Relaxed point defects in HfO2 (Pca21)

Each is one defect in a periodic cell, named by the atoms that it adds and removes. Nearby atoms may have rearranged, and its site needn't be the most stable one. Unless it was free, the lattice is the bulk crystal's, which may come from another functional.

One interstitial O atom (Hf32O65, charge -2), loosely relaxed in r2SCAN:
97
Lattice="10.4936 0 0 5.2468 -10.0611 0 5.2468 0 -10.1195" pbc="T T T"
Hf 18.505 -6.226 -10.096
Hf 15.879 -3.877 -10.102
Hf 10.597 -3.814 -10.1
Hf 10.808 -8.843 -10.014
Hf 13.276 -6.452 -10.005
O 12.812 -8.462 -9.657
O 14.618 -9.996 -8.866
O 19.806 -9.873 -8.888
O 11.875 -5.307 -8.887
O 14.52 -4.883 -8.856
O 11.945 -0.207 -8.875
O 17.142 -5.242 -8.847
O 9.258 -4.845 -8.839
O 6.584 -0.411 -8.786
O 16.416 -7.918 -8.316
O 8.529 -7.178 -8.266
O 5.914 -2.947 -8.266
O 11.222 -2.912 -8.283
O 8.598 -2.227 -8.333
O 13.834 -2.204 -8.312
O 11.054 -7.977 -8.066
O 13.823 -7.086 -8.027
Hf 12.923 -8.895 -7.627
Hf 18.215 -8.905 -7.615
Hf 10.302 -6.19 -7.561
Hf 7.691 -3.863 -7.588
Hf 12.964 -3.928 -7.613
Hf 5.075 -1.206 -7.578
Hf 10.346 -1.234 -7.579
Hf 15.599 -6.203 -7.547
O 9.084 -9.896 -6.356
O 14.327 -9.906 -6.372
O 11.732 -0.229 -6.364
O 6.477 -5.227 -6.293
O 11.726 -5.233 -6.326
O 9.092 -4.838 -6.314
O 14.356 -4.822 -6.293
O 6.462 -0.187 -6.307
O 7.19 -7.907 -5.84
O 9.807 -7.177 -5.754
O 7.183 -2.856 -5.791
O 12.429 -2.878 -5.797
O 9.803 -2.188 -5.762
O 12.459 -7.908 -5.688
O 15.082 -7.193 -5.74
O 4.564 -2.188 -5.748
Hf 10.691 -8.863 -5.067
Hf 15.909 -8.927 -5.143
Hf 8.051 -6.216 -5.063
Hf 8.04 -1.177 -5.056
Hf 13.31 -1.201 -5.078
Hf 13.356 -6.221 -5.011
Hf 5.436 -3.879 -5.006
Hf 10.698 -3.871 -5.042
O 9.299 -9.895 -3.846
O 14.544 -9.888 -3.839
O 6.738 -5.226 -3.766
O 11.947 -5.225 -3.78
O 9.325 -4.848 -3.784
O 6.674 -0.18 -3.797
O 11.913 -0.221 -3.829
O 14.598 -4.872 -3.747
O 5.937 -7.925 -3.47
O 8.65 -7.259 -3.359
O 11.212 -2.861 -3.25
O 5.982 -2.815 -3.279
O 3.336 -2.195 -3.263
O 11.21 -7.891 -3.224
O 13.867 -7.214 -3.176
O 8.586 -2.169 -3.241
Hf 7.656 -8.856 -2.617
Hf 5.071 -1.159 -2.559
Hf 12.958 -8.891 -2.532
Hf 10.298 -6.209 -2.517
Hf 7.692 -3.856 -2.462
Hf 12.968 -3.871 -2.497
Hf 10.324 -1.165 -2.541
Hf 5.215 -6.331 -2.401
O 6.873 -7.354 -1.388
O 9.076 -9.851 -1.327
O 14.325 -9.898 -1.312
O 11.649 -5.212 -1.253
O 6.282 -4.951 -1.326
O 9.01 -4.925 -1.253
O 6.45 -0.2 -1.28
O 1.222 -0.106 -1.285
O 3.748 -4.886 -1.222
O 4.51 -2.16 -0.763
O 12.4 -7.912 -0.711
O 9.773 -7.254 -0.709
O 1.903 -2.828 -0.707
O 7.165 -2.805 -0.677
O 9.797 -2.198 -0.746
O 4.523 -7.224 -0.579
Hf 10.662 -8.943 -0.008
Hf 8.075 -1.154 -0.011
Hf 2.78 -1.104 -0.003

One interstitial O atom (Hf32O65, charge +2), loosely relaxed in r2SCAN:
97
Lattice="10.4936 0 0 5.2468 -10.0611 0 5.2468 0 -10.1195" pbc="T T T"
O 14.485 -9.94 -8.916
O 19.817 -9.928 -8.883
O 11.908 -5.253 -8.872
O 9.279 -4.881 -8.859
O 14.482 -4.88 -8.87
O 6.624 -0.27 -8.872
O 11.861 -0.005 -8.891
O 17.148 -5.286 -8.809
O 15.364 -7.61 -8.64
O 11.292 -7.887 -8.355
O 13.91 -7.356 -8.45
O 8.59 -7.283 -8.352
O 5.923 -2.946 -8.287
O 11.201 -2.836 -8.344
O 8.576 -2.19 -8.322
O 13.789 -2.147 -8.302
Hf 12.872 -9.048 -7.585
Hf 18.384 -9.037 -7.63
Hf 10.335 -6.224 -7.603
Hf 7.726 -3.85 -7.603
Hf 12.923 -3.863 -7.618
Hf 5.091 -1.253 -7.596
Hf 10.339 -1.16 -7.604
Hf 15.597 -6.015 -7.399
O 16.798 -7.822 -6.986
O 14.356 -9.852 -6.357
O 9.143 -9.904 -6.329
O 6.519 -5.174 -6.254
O 11.71 -5.224 -6.348
O 9.133 -4.794 -6.349
O 14.323 -4.801 -6.32
O 6.473 -0.219 -6.343
O 11.779 -0.235 -6.34
O 7.223 -7.871 -5.793
O 12.402 -7.894 -5.838
O 9.767 -7.202 -5.818
O 12.422 -2.876 -5.798
O 7.179 -2.847 -5.78
O 4.548 -2.168 -5.765
O 9.806 -2.135 -5.792
O 14.982 -7.11 -5.629
Hf 10.677 -8.877 -5.058
Hf 15.868 -8.904 -5.089
Hf 10.7 -3.816 -5.079
Hf 8.052 -1.179 -5.053
Hf 13.275 -1.19 -5.052
Hf 13.239 -6.209 -5.028
Hf 8.116 -6.041 -5.029
Hf 5.418 -3.809 -4.995
O 9.272 -9.867 -3.826
O 14.528 -9.85 -3.816
O 6.674 -5.182 -3.773
O 11.886 -5.192 -3.794
O 9.286 -4.799 -3.815
O 14.518 -4.832 -3.788
O 6.66 -0.169 -3.821
O 11.896 -0.153 -3.824
O 8.564 -7.203 -3.379
O 5.938 -7.873 -3.303
O 11.196 -7.882 -3.282
O 11.202 -2.83 -3.264
O 3.311 -2.182 -3.256
O 8.569 -2.148 -3.255
O 13.762 -7.182 -3.198
O 5.954 -2.838 -3.245
Hf 7.676 -8.847 -2.57
Hf 10.313 -6.203 -2.564
Hf 5.046 -1.173 -2.573
Hf 12.929 -8.889 -2.52
Hf 5.044 -6.216 -2.549
Hf 12.933 -3.865 -2.52
Hf 7.688 -3.81 -2.518
Hf 10.319 -1.166 -2.536
O 9.04 -9.911 -1.323
O 14.298 -9.88 -1.273
O 6.431 -5.215 -1.278
O 11.667 -5.248 -1.258
O 3.81 -4.854 -1.262
O 9.065 -4.837 -1.302
O 1.197 -0.189 -1.285
O 6.433 -0.233 -1.308
O 9.639 -7.274 -0.939
O 7.109 -7.868 -0.783
O 4.496 -7.235 -0.751
O 4.516 -2.191 -0.753
O 12.294 -7.898 -0.669
O 1.883 -2.9 -0.702
O 7.148 -2.873 -0.708
O 9.758 -2.191 -0.725
Hf 10.519 -8.951 -0.175
Hf 7.991 -6.151 -0.121
Hf 5.418 -8.892 -0.037
Hf 13.269 -6.229 -0.013
Hf 5.378 -3.862 -0.011
Hf 10.637 -3.891 -0.002
Hf 2.773 -1.218 -0.03
Hf 8.024 -1.184 -0.019

One interstitial O atom (Hf32O65, charge -1, atomic moments summing to 0.9 μB), loosely relaxed in r2SCAN:
97
Lattice="10.4936 0 0 5.2468 -10.0611 0 5.2468 0 -10.1195" pbc="T T T"
Hf 18.533 -6.217 -10.102
Hf 15.899 -3.876 -10.112
Hf 10.616 -3.827 -10.09
Hf 13.287 -1.181 -10.11
Hf 10.638 -8.938 -9.999
Hf 13.288 -6.282 -10.027
O 12.551 -8.192 -9.807
O 14.527 -9.903 -8.881
O 17.154 -5.24 -8.854
O 11.895 -0.207 -8.87
O 19.749 -9.914 -8.841
O 11.874 -5.283 -8.836
O 14.523 -4.857 -8.849
O 9.263 -4.849 -8.838
O 6.588 -0.348 -8.818
O 16.425 -7.918 -8.304
O 8.547 -7.207 -8.299
O 5.93 -2.928 -8.274
O 11.204 -2.887 -8.281
O 8.581 -2.202 -8.341
O 13.817 -2.204 -8.29
O 13.829 -7.115 -8.087
O 11.021 -8.041 -8
Hf 12.9 -8.875 -7.637
Hf 18.192 -8.908 -7.591
Hf 10.309 -6.209 -7.553
Hf 15.591 -6.209 -7.555
Hf 7.697 -3.866 -7.585
Hf 12.948 -3.908 -7.576
Hf 5.078 -1.221 -7.561
Hf 10.308 -1.197 -7.597
O 14.311 -9.894 -6.369
O 11.712 -0.228 -6.36
O 9.079 -9.905 -6.335
O 6.475 -5.23 -6.297
O 11.714 -5.241 -6.304
O 9.089 -4.85 -6.321
O 14.347 -4.839 -6.29
O 6.467 -0.212 -6.309
O 7.181 -7.916 -5.819
O 9.804 -7.183 -5.756
O 7.182 -2.872 -5.776
O 12.424 -2.891 -5.775
O 4.562 -2.206 -5.753
O 9.796 -2.187 -5.779
O 12.465 -7.927 -5.703
O 15.076 -7.2 -5.745
Hf 10.689 -8.874 -5.082
Hf 15.897 -8.927 -5.121
Hf 8.061 -6.225 -5.064
Hf 8.04 -1.179 -5.061
Hf 13.307 -1.217 -5.079
Hf 13.343 -6.234 -5.012
Hf 5.435 -3.89 -5.016
Hf 10.682 -3.871 -5.039
O 9.31 -9.915 -3.839
O 14.539 -9.896 -3.818
O 6.725 -5.249 -3.751
O 11.945 -5.231 -3.776
O 9.312 -4.86 -3.787
O 14.602 -4.891 -3.75
O 11.907 -0.254 -3.838
O 6.67 -0.196 -3.796
O 5.938 -7.945 -3.42
O 8.687 -7.291 -3.396
O 5.978 -2.848 -3.257
O 3.342 -2.203 -3.255
O 11.227 -7.898 -3.23
O 13.871 -7.218 -3.176
O 11.205 -2.874 -3.236
O 8.59 -2.176 -3.234
Hf 7.719 -8.93 -2.669
Hf 12.957 -8.898 -2.532
Hf 10.318 -6.216 -2.519
Hf 7.706 -3.859 -2.481
Hf 12.971 -3.884 -2.506
Hf 5.087 -1.179 -2.546
Hf 10.328 -1.179 -2.528
Hf 5.212 -6.302 -2.446
O 7.162 -7.304 -1.515
O 14.322 -9.89 -1.266
O 9.061 -9.85 -1.314
O 11.692 -5.225 -1.255
O 6.37 -5.037 -1.253
O 9.072 -4.865 -1.26
O 6.447 -0.192 -1.275
O 1.21 -0.076 -1.286
O 3.801 -4.876 -1.232
O 12.432 -7.91 -0.703
O 9.797 -7.215 -0.684
O 1.905 -2.836 -0.723
O 7.16 -2.821 -0.691
O 4.522 -2.157 -0.736
O 9.803 -2.173 -0.711
O 4.621 -7.222 -0.619
Hf 10.664 -8.907 -0.006
Hf 2.772 -1.134 -0.018

One interstitial O atom (Hf32O65, charge +1, atomic moments summing to 0.9 μB), loosely relaxed in r2SCAN:
97
Lattice="10.4936 0 0 5.2468 -10.0611 0 5.2468 0 -10.1195" pbc="T T T"
Hf 10.668 -8.895 -10.095
O 15.02 -7.213 -10.115
Hf 18.536 -6.217 -10.102
Hf 15.901 -3.903 -10.107
Hf 10.618 -3.838 -10.082
Hf 8.011 -1.198 -10.087
Hf 13.331 -1.215 -10.106
Hf 15.999 -9.09 -9.982
Hf 13.132 -6.12 -10.042
O 17.114 -5.257 -8.857
O 9.245 -4.855 -8.853
O 14.474 -4.816 -8.854
O 14.527 -9.905 -8.801
O 19.794 -9.886 -8.842
O 11.841 -5.186 -8.817
O 6.659 -0.189 -8.834
O 11.934 -0.24 -8.821
O 11.2 -7.872 -8.316
O 8.567 -7.209 -8.284
O 5.946 -2.871 -8.317
O 11.183 -2.856 -8.264
O 8.569 -2.194 -8.285
O 13.832 -2.167 -8.28
O 16.444 -7.965 -8.178
O 13.746 -7.135 -8.172
Hf 12.936 -8.894 -7.551
Hf 10.303 -6.203 -7.561
Hf 15.551 -6.219 -7.564
Hf 7.674 -3.868 -7.58
Hf 12.949 -3.838 -7.559
Hf 5.086 -1.186 -7.565
Hf 18.214 -8.889 -7.536
Hf 10.306 -1.195 -7.518
O 9.092 -9.872 -6.296
O 14.314 -9.869 -6.286
O 6.447 -5.227 -6.317
O 11.706 -5.209 -6.321
O 9.071 -4.835 -6.337
O 14.333 -4.84 -6.313
O 6.452 -0.181 -6.307
O 11.706 -0.194 -6.295
O 12.404 -7.89 -5.774
O 9.786 -7.181 -5.765
O 7.153 -2.855 -5.77
O 12.412 -2.835 -5.771
O 4.54 -2.173 -5.756
O 7.178 -7.901 -5.736
O 15.05 -7.19 -5.729
O 9.768 -2.151 -5.74
Hf 8.016 -6.193 -5.062
Hf 13.301 -6.22 -5.06
Hf 10.677 -3.817 -5.092
Hf 10.666 -8.872 -5.04
Hf 15.916 -8.888 -5.028
Hf 5.412 -3.857 -5.037
Hf 8.017 -1.17 -5.019
Hf 13.294 -1.16 -5.035
O 9.294 -9.853 -3.758
O 14.533 -9.87 -3.767
O 6.66 -5.215 -3.772
O 11.917 -5.169 -3.83
O 9.259 -4.759 -3.843
O 14.528 -4.843 -3.783
O 6.655 -0.16 -3.771
O 11.919 -0.183 -3.771
O 11.268 -7.807 -3.323
O 8.601 -7.188 -3.282
O 5.97 -7.891 -3.215
O 13.83 -7.201 -3.223
O 5.957 -2.856 -3.224
O 11.202 -2.854 -3.247
O 3.337 -2.173 -3.238
O 8.559 -2.159 -3.21
Hf 10.376 -6.063 -2.728
Hf 7.72 -8.876 -2.514
Hf 12.96 -8.887 -2.504
Hf 5.068 -6.208 -2.519
Hf 7.687 -3.849 -2.5
Hf 12.96 -3.841 -2.515
Hf 5.067 -1.172 -2.508
Hf 10.329 -1.174 -2.514
O 10.045 -7.613 -1.304
O 11.669 -5.26 -1.292
O 9.065 -5.006 -1.294
O 3.808 -4.853 -1.254
O 9.057 -9.935 -1.223
O 14.338 -9.888 -1.246
O 6.411 -5.204 -1.232
O 6.492 -0.256 -1.248
O 1.204 -0.185 -1.245
O 7.231 -7.865 -0.703
O 4.544 -7.212 -0.701
O 1.907 -2.885 -0.706
O 7.178 -2.905 -0.663
O 4.532 -2.18 -0.701
O 9.78 -2.231 -0.729
O 12.42 -7.94 -0.642
